Relaxed structures from a DFT study of Cd on C's site in SiC (P63mc)

They can include metastable forms and reference structures, such as a clean host or a free molecule. Learned potentials proposed many of the starting structures, and made any amorphous part.

A periodic cell (C47CdSi48, charge -2), relaxed in r2SCAN:
96
Lattice="0 0 10.0772 9.2335 5.3309 0 0 10.6619 0" pbc="T T T"
Si 4.595 8.006 -0.001
C 1.578 2.682 1.806
C 7.648 8.011 1.803
C 9.23 15.906 1.757
C 3.079 5.328 1.879
C 6.153 5.337 1.871
C 1.534 7.974 1.861
C 4.594 7.994 1.879
C 9.229 10.64 1.872
C 3.07 10.668 1.87
C 6.144 10.662 1.88
C 4.632 13.327 1.878
C 7.693 13.309 1.862
Si 9.228 7.065 2.21
Si 3.08 1.786 2.511
Si 1.54 4.423 2.506
Si 4.62 4.441 2.512
Si 3.064 7.097 2.524
Si 6.143 7.119 2.514
Si 1.53 9.757 2.481
Si 4.603 9.772 2.511
Si 7.679 9.754 2.506
Si 6.162 12.432 2.523
Si 9.228 12.417 2.502
Si 7.695 15.094 2.481
C 4.622 4.44 4.403
C 1.57 4.482 4.396
C 3.047 7.09 4.407
C 6.021 7.127 4.399
C 1.628 9.698 4.357
C 4.605 9.778 4.4
C 7.649 9.808 4.396
C 3.208 12.447 4.396
C 6.193 12.431 4.405
C 9.231 12.389 4.381
C 7.613 15.046 4.357
Cd 0.011 1.553 4.481
Si 3.092 5.341 5.022
Si 6.151 5.352 5.008
Si 1.511 7.96 5.036
Si 4.542 8.009 5.021
Si 9.228 10.625 5.013
Si 3.078 10.679 5.01
Si 6.134 10.679 5.019
Si 4.687 13.334 5.024
Si 7.726 13.306 5.038
Si 1.795 2.771 5.146
Si 7.449 8.09 5.142
Si 0.004 9.976 5.257
C 4.632 2.678 6.915
C 3.092 5.336 6.913
C 6.156 5.341 6.903
C 1.56 7.963 6.926
C 4.595 8.011 6.914
C 3.065 10.669 6.904
C 6.131 10.673 6.911
C 9.228 10.657 6.908
C 7.664 13.3 6.929
C 1.598 2.714 7.018
C 9.226 5.345 7.008
C 7.621 8.049 7.015
Si 1.542 0.914 7.543
Si 1.549 6.203 7.548
Si 4.615 6.238 7.541
Si 7.683 6.247 7.541
Si 3.061 8.884 7.548
Si 9.228 8.885 7.544
Si 7.678 11.539 7.547
Si 4.608 11.568 7.541
Si 6.165 14.217 7.547
Si 9.23 14.181 7.491
Si 3.119 3.582 7.575
Si 6.104 8.919 7.578
C 3.124 3.576 9.449
C 1.54 6.196 9.444
C 4.617 6.233 9.44
C 7.685 6.216 9.428
C 3.061 8.889 9.443
C 6.103 8.908 9.449
C 9.229 8.879 9.432
C 1.543 11.549 9.429
C 7.686 11.529 9.442
C 4.609 11.562 9.439
C 6.168 14.221 9.443
C 9.232 14.16 9.393
Si 1.562 2.677 10.029
Si 7.662 8.006 10.028
Si 9.23 15.945 9.994
Si 4.63 2.674 10.075
Si 3.087 5.331 10.076
Si 6.157 5.338 10.063
Si 1.524 7.98 10.054
Si 9.229 10.642 10.065
Si 3.068 10.668 10.062
Si 6.137 10.663 10.075
Si 7.703 13.313 10.054

A periodic cell (C91CdSi92, charge -2), relaxed in r2SCAN:
184
Lattice="1.5389 7.9964 10.0772 10.7724 7.9964 0 -9.2335 10.6619 0" pbc="T T T"
Si -0.001 5.314 0.001
Si 6.154 5.338 0.008
Si -4.617 7.997 0
Si -1.541 7.978 0.012
Si 1.541 7.98 0.013
Si -0.003 10.647 -0.001
Si -3.079 10.657 0.001
Si -4.62 13.332 0.004
Si 4.625 13.323 0.005
Si 3.084 15.992 0.002
C 1.594 2.694 1.791
C 9.174 10.691 1.787
C 1.539 18.59 1.79
C 0 5.317 1.89
C 3.09 5.332 1.882
C -4.625 7.996 1.887
C -1.545 7.982 1.896
C 1.544 7.985 1.897
C 4.625 7.999 1.885
C 7.704 7.996 1.886
C -6.165 10.666 1.889
C -3.083 10.653 1.889
C -0.006 10.651 1.888
C 3.07 10.655 1.885
C 6.148 10.66 1.874
C -4.608 13.326 1.887
C -1.536 13.318 1.883
C 1.54 13.318 1.883
C 4.619 13.316 1.888
C 7.685 13.328 1.878
C -3.069 15.998 1.892
C 0.001 15.978 1.878
C 3.079 15.985 1.885
Si 10.769 9.77 2.184
Si -1.551 4.431 2.515
Si 1.551 4.433 2.517
Si -3.091 7.105 2.523
Si -0.001 7.093 2.525
Si 3.091 7.107 2.522
Si 6.166 7.111 2.523
Si -4.63 9.774 2.522
Si -1.546 9.762 2.519
Si 1.533 9.765 2.518
Si 4.612 9.776 2.516
Si 7.696 9.779 2.512
Si -3.073 12.432 2.518
Si 0.002 12.431 2.513
Si 3.077 12.432 2.514
Si 6.155 12.431 2.517
Si -6.156 12.45 2.519
Si -4.608 15.104 2.52
Si -1.535 15.093 2.517
Si 1.54 15.097 2.514
Si 4.614 15.093 2.518
Si 0.013 17.757 2.514
Si 3.066 17.762 2.517
C 1.603 4.545 4.404
C -0.002 7.104 4.414
C 3.105 7.14 4.412
C -4.632 9.777 4.412
C -1.547 9.764 4.409
C 1.522 9.768 4.409
C 4.579 9.783 4.407
C 7.577 9.768 4.402
C -6.035 12.444 4.406
C -3.04 12.42 4.41
C 0.01 12.426 4.407
C 3.074 12.428 4.407
C 6.146 12.434 4.409
C 9.166 12.54 4.401
C -4.594 15.111 4.411
C -1.55 15.059 4.41
C 1.541 15.077 4.408
C 4.629 15.064 4.409
C 7.666 15.136 4.414
C -0.055 17.654 4.404
C 3.134 17.662 4.406
C -3.069 17.77 4.415
Cd 1.535 20.435 4.434
Si -0.002 5.312 5.023
Si -1.547 7.989 5.03
Si 1.541 7.99 5.028
Si 4.632 8.013 5.031
Si -3.086 10.651 5.028
Si -0.011 10.653 5.029
Si 3.057 10.655 5.029
Si 6.11 10.663 5.036
Si -4.56 13.331 5.037
Si -1.529 13.304 5.031
Si 1.541 13.312 5.031
Si 4.617 13.309 5.031
Si 7.659 13.364 5.038
Si -0.015 15.936 5.039
Si 3.095 15.941 5.039
Si -6.117 16.031 5.035
Si -3.063 15.99 5.034
Si 6.137 16.003 5.035
Si -1.521 18.661 5.028
Si 4.598 18.668 5.028
Si 8.94 10.828 5.16
Si 1.537 18.32 5.162
Si 3.367 21.49 5.16
C 1.54 7.986 6.913
C -3.09 10.65 6.913
C -0.011 10.653 6.913
C 3.07 10.659 6.915
C 6.144 10.659 6.927
C -4.594 13.328 6.931
C -1.532 13.32 6.917
C 1.541 13.319 6.92
C 4.615 13.322 6.919
C 7.679 13.337 6.933
C 10.769 13.313 6.911
C -6.132 16.001 6.925
C -3.066 15.992 6.926
C -0.001 15.968 6.936
C 3.081 15.969 6.936
C 6.142 15.996 6.925
C 9.225 15.982 6.917
C -4.603 18.66 6.918
C -1.527 18.656 6.923
C 4.605 18.661 6.922
C 1.539 18.591 7.034
C -0.051 21.35 7.033
C 3.135 21.353 7.032
Si -0.007 8.872 7.536
Si 3.084 8.877 7.537
Si -1.558 11.546 7.533
Si 1.53 11.544 7.54
Si 4.618 11.548 7.542
Si -7.69 16.86 7.533
Si 7.688 16.874 7.549
Si 7.667 11.565 7.595
Si -3.065 14.213 7.557
Si 0 14.2 7.56
Si 3.08 14.203 7.562
Si 6.148 14.221 7.558
Si 9.231 14.205 7.552
Si 1.54 16.841 7.598
Si -4.604 16.887 7.556
Si -1.528 16.877 7.558
Si 4.606 16.882 7.557
Si -3.068 19.549 7.555
Si 0.006 19.546 7.564
Si 3.07 19.548 7.563
Si 6.15 19.547 7.551
Si 1.54 22.202 7.559
Si 4.652 22.226 7.592
C 3.081 8.881 9.422
C 1.535 11.547 9.423
C -1.567 11.558 9.407
C 4.633 11.562 9.416
C 9.235 14.211 9.449
C 7.695 16.878 9.445
C 10.768 16.873 9.421
C 6.148 19.543 9.446
C 3.082 24.846 9.41
C -3.074 14.219 9.45
C 0 14.2 9.454
C 3.078 14.203 9.456
C 6.153 14.222 9.452
C 1.538 16.844 9.489
C -4.611 16.887 9.452
C -1.535 16.874 9.456
C 4.612 16.878 9.455
C -3.076 19.548 9.453
C -0.004 19.539 9.464
C 3.075 19.541 9.462
C -1.558 22.227 9.484
C 1.54 22.206 9.457
C 4.647 22.22 9.48
Si 1.54 7.964 10.024
Si -0.026 10.668 10.022
Si 3.097 10.671 10.028
Si -1.545 13.32 10.071
Si 4.621 13.323 10.074
Si 6.156 15.994 10.075
Si 9.24 15.99 10.072
Si -4.621 18.664 10.075
Si 4.61 18.656 10.075
Si 7.689 18.658 10.065
Si -0.003 21.322 10.073
Si 3.087 21.324 10.072
Si 1.544 23.98 10.068

A periodic cell (C91CdSi92, atomic moments summing to 1.1 μB), relaxed in r2SCAN:
184
Lattice="1.5389 7.9964 10.0772 10.7724 7.9964 0 -9.2335 10.6619 0" pbc="T T T"
Si 6.154 5.34 0.01
Si -4.619 7.997 0.001
Si -1.545 7.98 0.014
Si 1.542 7.981 0.014
Si -0.003 10.649 0.01
Si -3.083 10.656 0.005
Si 3.074 10.657 0.004
Si -4.621 13.33 0.004
Si -1.542 13.326 0.007
Si 1.546 13.326 0.007
Si 4.626 13.322 0.009
Si 3.081 15.993 0.003
C 1.602 2.7 1.775
C 9.166 10.697 1.771
C 1.538 18.585 1.777
C -0.001 5.318 1.892
C 3.087 5.331 1.882
C -4.624 7.997 1.887
C -1.545 7.985 1.897
C 1.542 7.985 1.897
C 4.622 7.997 1.885
C 7.703 7.998 1.889
C -6.165 10.666 1.891
C -3.084 10.655 1.891
C -0.005 10.654 1.893
C 3.072 10.656 1.888
C 6.149 10.661 1.877
C -4.612 13.327 1.889
C -1.538 13.321 1.89
C 1.539 13.321 1.891
C 4.618 13.319 1.891
C 7.686 13.328 1.88
C -3.072 15.998 1.894
C 0.001 15.983 1.883
C 3.078 15.988 1.889
Si 10.768 9.775 2.087
Si -1.552 4.433 2.501
Si 1.55 4.433 2.503
Si -3.088 7.106 2.519
Si -0.001 7.096 2.522
Si 3.087 7.106 2.518
Si 6.162 7.112 2.521
Si -4.628 9.773 2.52
Si -1.545 9.764 2.52
Si 1.534 9.766 2.519
Si 4.613 9.774 2.513
Si 7.694 9.782 2.499
Si -6.157 12.45 2.506
Si -3.075 12.434 2.517
Si 0.001 12.432 2.519
Si 3.077 12.432 2.518
Si 6.154 12.433 2.515
Si -4.61 15.105 2.517
Si -1.537 15.097 2.517
Si 1.539 15.098 2.516
Si 4.615 15.097 2.516
Si 0.012 17.761 2.504
Si 3.065 17.765 2.507
Cd 1.54 20.428 4.344
C 1.578 4.502 4.409
C -0.002 7.103 4.413
C 3.094 7.127 4.41
C -4.628 9.774 4.412
C -1.545 9.766 4.41
C 1.528 9.768 4.409
C 4.592 9.776 4.407
C 7.625 9.771 4.407
C -6.084 12.441 4.413
C -3.055 12.426 4.41
C 0.005 12.431 4.411
C 3.075 12.432 4.41
C 6.149 12.436 4.41
C 9.193 12.497 4.407
C -4.602 15.107 4.412
C -1.548 15.078 4.41
C 1.539 15.088 4.412
C 4.625 15.08 4.41
C 7.676 15.124 4.412
C -0.034 17.701 4.411
C 3.109 17.706 4.413
C -3.072 17.77 4.415
Si -0.003 5.328 5.035
Si -1.545 7.993 5.033
Si 1.539 7.994 5.03
Si 4.626 8.005 5.033
Si -3.083 10.652 5.032
Si -0.008 10.655 5.03
Si 3.062 10.657 5.031
Si 6.11 10.664 5.037
Si -4.564 13.331 5.042
Si -1.531 13.312 5.033
Si 1.54 13.315 5.034
Si 4.614 13.316 5.034
Si 7.66 13.363 5.04
Si -0.016 15.941 5.043
Si 3.093 15.944 5.043
Si -6.12 16.028 5.037
Si -3.068 15.992 5.038
Si 6.143 15.999 5.038
Si -1.537 18.655 5.041
Si 4.613 18.658 5.042
Si 8.937 10.83 5.197
Si 1.537 18.313 5.207
Si 3.374 21.493 5.201
C 1.539 7.987 6.914
C -3.09 10.653 6.915
C -0.01 10.657 6.913
C 3.074 10.661 6.915
C 6.15 10.66 6.925
C -4.603 13.328 6.933
C -1.537 13.325 6.916
C 1.539 13.324 6.92
C 4.616 13.327 6.918
C 7.684 13.332 6.932
C 10.768 13.316 6.917
C -6.138 15.995 6.924
C -3.071 15.992 6.928
C -0.001 15.976 6.936
C 3.079 15.977 6.936
C 6.147 15.995 6.926
C 9.226 15.984 6.917
C -4.607 18.659 6.918
C -1.532 18.656 6.929
C 4.608 18.659 6.929
C 1.538 18.6 7.035
C -0.043 21.346 7.027
C 3.124 21.346 7.029
Si -0.007 8.876 7.535
Si 3.082 8.88 7.535
Si 1.532 11.548 7.536
Si -1.557 11.55 7.531
Si 4.619 11.553 7.539
Si -7.691 16.864 7.536
Si 7.66 11.57 7.611
Si -3.068 14.215 7.56
Si -0.001 14.201 7.561
Si 3.079 14.203 7.561
Si 6.149 14.222 7.559
Si 9.23 14.212 7.557
Si 1.538 16.833 7.616
Si -4.607 16.887 7.559
Si -1.535 16.876 7.563
Si 4.611 16.878 7.563
Si 7.69 16.877 7.553
Si -3.076 19.547 7.559
Si -0.007 19.539 7.585
Si 3.083 19.54 7.585
Si 6.154 19.545 7.557
Si 1.539 22.216 7.58
Si 4.656 22.23 7.61
C 3.081 8.881 9.42
C -1.57 11.562 9.404
C 1.535 11.551 9.42
C 4.639 11.565 9.411
C 7.695 16.88 9.448
C 10.767 16.875 9.419
C 6.147 19.544 9.45
C 3.08 24.844 9.41
C -3.078 14.22 9.452
C -0.002 14.204 9.454
C 3.078 14.205 9.455
C 6.155 14.221 9.452
C 9.235 14.213 9.452
C -4.615 16.886 9.454
C -1.537 16.876 9.457
C 1.537 16.851 9.492
C 4.612 16.877 9.457
C -3.078 19.548 9.455
C -0.004 19.54 9.47
C 3.075 19.542 9.47
C -1.552 22.224 9.486
C 1.539 22.206 9.465
C 4.639 22.217 9.485
Si 1.539 7.961 10.007
Si -0.033 10.675 10.002
Si 3.103 10.676 10.007
Si -1.546 13.324 10.068
Si 1.538 13.315 10.074
Si 4.622 13.326 10.07
Si 6.157 15.994 10.075
Si 9.238 15.993 10.07
Si -4.622 18.663 10.072
Si 7.689 18.659 10.065
Si 1.542 23.983 10.072

A periodic cell (C91CdSi92, charge +2, atomic moments summing to 1.1 μB), relaxed in r2SCAN:
184
Lattice="1.5389 7.9964 10.0772 10.7724 7.9964 0 -9.2335 10.6619 0" pbc="T T T"
Si 6.157 5.34 0.005
Si -4.617 7.996 0.003
Si -1.547 7.984 0.014
Si 1.544 7.985 0.013
Si -3.084 10.654 0.008
Si -0.003 10.652 0.012
Si 3.076 10.658 0.003
Si -4.615 13.327 0.001
Si -1.538 13.323 0.009
Si 1.544 13.325 0.008
Si 4.627 13.323 0.011
Si 3.084 15.994 0.006
C 1.585 2.695 1.806
C 9.179 10.688 1.799
C 1.531 18.606 1.809
C 0.001 5.324 1.891
C 3.089 5.335 1.879
C -4.622 7.996 1.89
C -1.542 7.988 1.895
C 1.542 7.99 1.895
C 4.621 7.999 1.883
C 7.696 7.995 1.888
C -6.164 10.666 1.894
C -3.084 10.657 1.891
C -0.004 10.657 1.893
C 3.074 10.659 1.888
C 6.151 10.662 1.879
C -4.611 13.33 1.886
C -1.537 13.321 1.889
C 1.54 13.323 1.891
C 4.619 13.323 1.894
C 7.691 13.325 1.885
C -3.073 15.996 1.89
C -0.001 15.983 1.882
C 3.075 15.993 1.893
Si 10.762 9.78 2.037
Si -1.546 4.443 2.492
Si 1.555 4.457 2.498
Si -3.083 7.107 2.515
Si 0 7.106 2.52
Si 3.087 7.113 2.515
Si 6.153 7.108 2.518
Si -4.622 9.77 2.52
Si -1.543 9.768 2.519
Si 1.535 9.77 2.519
Si 4.612 9.774 2.511
Si 7.681 9.773 2.491
Si -6.143 12.445 2.5
Si -3.073 12.433 2.516
Si 0.002 12.433 2.521
Si 3.078 12.434 2.519
Si 6.154 12.437 2.514
Si -4.61 15.108 2.515
Si -1.541 15.094 2.515
Si 1.537 15.096 2.517
Si 4.616 15.101 2.516
Si -0.01 17.751 2.499
Si 3.072 17.765 2.5
C 1.587 4.531 4.403
C -0.003 7.105 4.412
C 3.093 7.14 4.408
C -4.63 9.772 4.413
C -1.545 9.768 4.41
C 1.531 9.772 4.41
C 4.6 9.777 4.406
C 7.644 9.76 4.402
C -6.094 12.443 4.41
C -3.059 12.424 4.409
C 0.004 12.432 4.413
C 3.078 12.435 4.411
C 6.152 12.439 4.411
C 9.231 12.44 4.404
C -4.606 15.109 4.411
C -1.559 15.072 4.41
C 1.534 15.091 4.414
C 4.619 15.099 4.41
C 7.689 15.11 4.41
C -0.063 17.687 4.407
C -3.085 17.767 4.413
C 3.069 17.762 4.413
Cd 1.631 20.409 4.353
Si 0.009 5.344 5.045
Si -1.541 7.998 5.035
Si 1.538 8.001 5.033
Si 4.621 8.01 5.037
Si -3.082 10.652 5.036
Si -0.006 10.656 5.032
Si 3.063 10.661 5.032
Si 6.099 10.671 5.04
Si -4.555 13.336 5.045
Si -1.533 13.306 5.037
Si 1.54 13.312 5.037
Si 4.609 13.325 5.037
Si 7.662 13.356 5.044
Si -0.032 15.916 5.046
Si 3.081 15.947 5.048
Si -3.074 15.99 5.041
Si 6.149 15.995 5.041
Si -6.107 16.054 5.04
Si -1.564 18.637 5.049
Si 4.621 18.66 5.053
Si 8.91 10.809 5.192
Si -7.332 13.569 5.212
Si 1.47 18.252 5.219
C 1.539 7.992 6.918
C -3.087 10.656 6.919
C -0.006 10.659 6.918
C 3.078 10.662 6.918
C 6.156 10.661 6.923
C -4.604 13.328 6.933
C -1.538 13.324 6.92
C 1.541 13.325 6.923
C 4.62 13.329 6.92
C 7.693 13.328 6.928
C 10.772 13.322 6.921
C -6.139 16 6.928
C -3.074 15.992 6.929
C -0.003 15.976 6.935
C 3.077 15.984 6.934
C 6.152 15.994 6.925
C 9.228 15.987 6.919
C -4.61 18.662 6.922
C -1.54 18.653 6.929
C 4.611 18.658 6.929
C 1.53 18.615 7.013
C -0.017 21.327 6.986
C 3.12 21.347 7.015
Si -0.006 8.88 7.535
Si 3.081 8.883 7.537
Si -1.552 11.55 7.535
Si 1.535 11.549 7.537
Si 4.618 11.556 7.54
Si -7.687 16.876 7.541
Si 7.66 11.571 7.604
Si -3.067 14.216 7.563
Si -0.001 14.198 7.563
Si 3.081 14.204 7.561
Si 6.152 14.223 7.558
Si 9.234 14.219 7.558
Si 1.537 16.824 7.62
Si -4.605 16.89 7.564
Si -1.541 16.871 7.566
Si 4.617 16.877 7.565
Si 7.693 16.88 7.554
Si -3.081 19.546 7.562
Si -0.02 19.528 7.59
Si 3.092 19.539 7.583
Si 6.158 19.546 7.561
Si 1.548 22.229 7.58
Si 4.666 22.237 7.616
C 3.081 8.883 9.43
C -1.564 11.562 9.418
C 1.538 11.553 9.428
C 4.64 11.563 9.421
C 6.161 14.22 9.449
C 7.696 16.882 9.448
C 10.768 16.878 9.426
C 3.08 24.85 9.424
C -3.077 14.219 9.455
C 0 14.207 9.455
C 3.081 14.209 9.453
C 9.237 14.214 9.45
C -4.615 16.885 9.457
C -1.538 16.877 9.456
C 1.537 16.86 9.488
C 4.614 16.878 9.455
C -3.078 19.548 9.455
C -0.006 19.541 9.467
C 3.074 19.543 9.463
C 6.149 19.546 9.452
C -1.54 22.218 9.474
C 1.539 22.206 9.459
C 4.636 22.217 9.486
Si 1.537 7.964 9.999
Si -0.032 10.677 9.993
Si 3.107 10.679 9.999
Si -1.544 13.329 10.07
Si 1.54 13.324 10.071
Si 4.626 13.332 10.068
Si 6.158 15.995 10.073
Si 9.233 15.992 10.066
Si -4.617 18.66 10.073
Si 7.687 18.659 10.065
Si 1.539 23.982 10.072

A periodic cell (C91CdSi92, charge +4), relaxed in r2SCAN:
184
Lattice="1.5389 7.9964 10.0772 10.7724 7.9964 0 -9.2335 10.6619 0" pbc="T T T"
Si 6.154 5.344 0.006
Si -4.617 7.997 -0.001
Si -1.548 7.991 0.009
Si 1.546 7.992 0.009
Si -3.081 10.657 0.004
Si -0.003 10.659 0.009
Si 3.078 10.659 0.003
Si -4.613 13.325 0.002
Si -1.538 13.325 0.007
Si 1.539 13.324 0.008
Si 4.626 13.321 0.007
Si 3.085 15.992 0.002
C 1.567 2.683 1.842
C 9.201 10.681 1.84
C 1.538 18.624 1.842
C -0.001 5.33 1.891
C 3.083 5.332 1.882
C -4.62 7.997 1.886
C -1.541 7.994 1.891
C 1.54 7.994 1.891
C 4.618 7.999 1.884
C 7.695 7.997 1.889
Si 10.768 9.775 1.913
C -6.158 10.663 1.891
C -3.08 10.662 1.888
C -0.002 10.662 1.888
C 3.075 10.662 1.886
C 6.152 10.665 1.88
C -4.615 13.331 1.888
C -1.538 13.326 1.887
C 1.539 13.325 1.887
C 4.617 13.325 1.889
C 7.689 13.329 1.882
C -3.076 15.997 1.89
C 0.002 15.988 1.883
C 3.076 15.989 1.887
Si -1.549 4.467 2.49
Si 1.547 4.467 2.491
Si -3.082 7.114 2.511
Si -0.001 7.116 2.517
Si 3.082 7.115 2.51
Si 6.148 7.108 2.516
Si -4.611 9.769 2.516
Si -1.54 9.773 2.515
Si 1.536 9.774 2.514
Si 4.609 9.774 2.508
Si 7.669 9.769 2.49
Si -6.133 12.433 2.495
Si -3.071 12.435 2.512
Si 0.001 12.436 2.518
Si 3.077 12.436 2.517
Si 6.151 12.441 2.512
Si -4.611 15.109 2.512
Si -1.542 15.099 2.512
Si 1.539 15.095 2.515
Si 4.622 15.099 2.512
Si -0.018 17.752 2.493
Si 3.094 17.753 2.494
Cd 1.546 20.432 4.308
C 1.551 4.476 4.402
C -0.001 7.11 4.41
C 3.081 7.126 4.404
C -4.617 9.775 4.409
C -1.54 9.774 4.407
C 1.533 9.772 4.406
C 4.599 9.771 4.404
C 7.661 9.768 4.4
C -6.123 12.433 4.407
C -3.063 12.43 4.406
C 0.002 12.435 4.41
C 3.077 12.436 4.41
C 6.15 12.442 4.41
C 9.221 12.472 4.402
C -4.609 15.108 4.41
C -1.552 15.092 4.407
C 1.538 15.094 4.413
C 4.629 15.095 4.407
C 7.691 15.123 4.406
C -0.024 17.743 4.405
C 3.099 17.745 4.405
C -3.079 17.772 4.411
Si -1.539 8.006 5.034
Si 1.536 8.005 5.032
Si 4.619 8.004 5.037
Si -3.073 10.654 5.037
Si -0.003 10.659 5.029
Si 3.061 10.663 5.031
Si 6.086 10.678 5.043
Si -4.544 13.343 5.049
Si -1.528 13.316 5.037
Si 1.538 13.31 5.036
Si 4.606 13.323 5.038
Si 7.643 13.382 5.047
Si -0.02 15.92 5.049
Si 3.096 15.922 5.049
Si -6.104 16.047 5.044
Si -3.072 15.998 5.043
Si 6.153 16 5.041
Si -0.002 5.361 5.055
Si -1.563 18.646 5.058
Si 4.641 18.645 5.06
Si 8.84 10.89 5.212
Si -7.296 13.559 5.218
Si 1.537 18.199 5.218
C 1.539 7.996 6.918
C -3.082 10.661 6.92
C -0.004 10.664 6.918
C 3.077 10.664 6.919
C 6.153 10.664 6.925
C -4.61 13.328 6.93
C -1.539 13.328 6.921
C 1.54 13.329 6.923
C 4.619 13.331 6.923
C 7.69 13.334 6.929
C 10.77 13.33 6.925
C -6.147 15.997 6.926
C -3.076 15.994 6.927
C -0.003 15.985 6.931
C 3.08 15.986 6.932
C 6.155 15.997 6.924
C 9.229 15.993 6.919
C -4.613 18.661 6.921
C -1.542 18.657 6.928
C 4.617 18.656 6.929
C 1.537 18.641 6.976
C -0.014 21.332 6.973
C 3.092 21.332 6.976
Si -0.006 8.886 7.53
Si 3.08 8.886 7.532
Si -1.547 11.552 7.535
Si 1.535 11.553 7.532
Si 4.612 11.559 7.541
Si -7.691 16.885 7.541
Si 7.645 11.583 7.609
Si -3.067 14.219 7.563
Si -0.002 14.201 7.561
Si 3.08 14.203 7.562
Si 6.148 14.228 7.562
Si 9.229 14.229 7.56
Si 1.538 16.82 7.614
Si -4.606 16.891 7.562
Si -1.544 16.874 7.567
Si 4.623 16.874 7.567
Si 7.694 16.884 7.555
Si -3.085 19.547 7.563
Si -0.027 19.532 7.582
Si 3.103 19.53 7.583
Si 6.163 19.543 7.563
Si 1.539 22.242 7.579
Si 4.67 22.241 7.611
C 3.082 8.883 9.432
C -1.562 11.565 9.43
C 1.539 11.556 9.432
C 4.637 11.564 9.432
C 7.696 16.885 9.45
C 10.768 16.881 9.431
C 6.15 19.547 9.45
C 3.078 24.853 9.432
C -3.081 14.219 9.451
C -0.001 14.213 9.453
C 3.079 14.213 9.454
C 6.158 14.221 9.451
C 9.236 14.217 9.451
C -4.618 16.884 9.453
C -1.539 16.881 9.453
C 1.538 16.872 9.477
C 4.615 16.881 9.454
C -0.003 19.546 9.457
C 3.075 19.545 9.457
C -3.078 19.55 9.453
C -1.541 22.22 9.475
C 1.538 22.209 9.454
C 4.624 22.212 9.474
Si 1.538 7.965 9.977
Si -0.031 10.681 9.975
Si 3.106 10.68 9.976
Si -1.546 13.337 10.069
Si 1.539 13.335 10.069
Si 4.624 13.339 10.069
Si 6.157 15.997 10.073
Si 9.226 15.993 10.066
Si -4.611 18.656 10.069
Si 7.684 18.659 10.067
Si 1.533 23.983 10.073
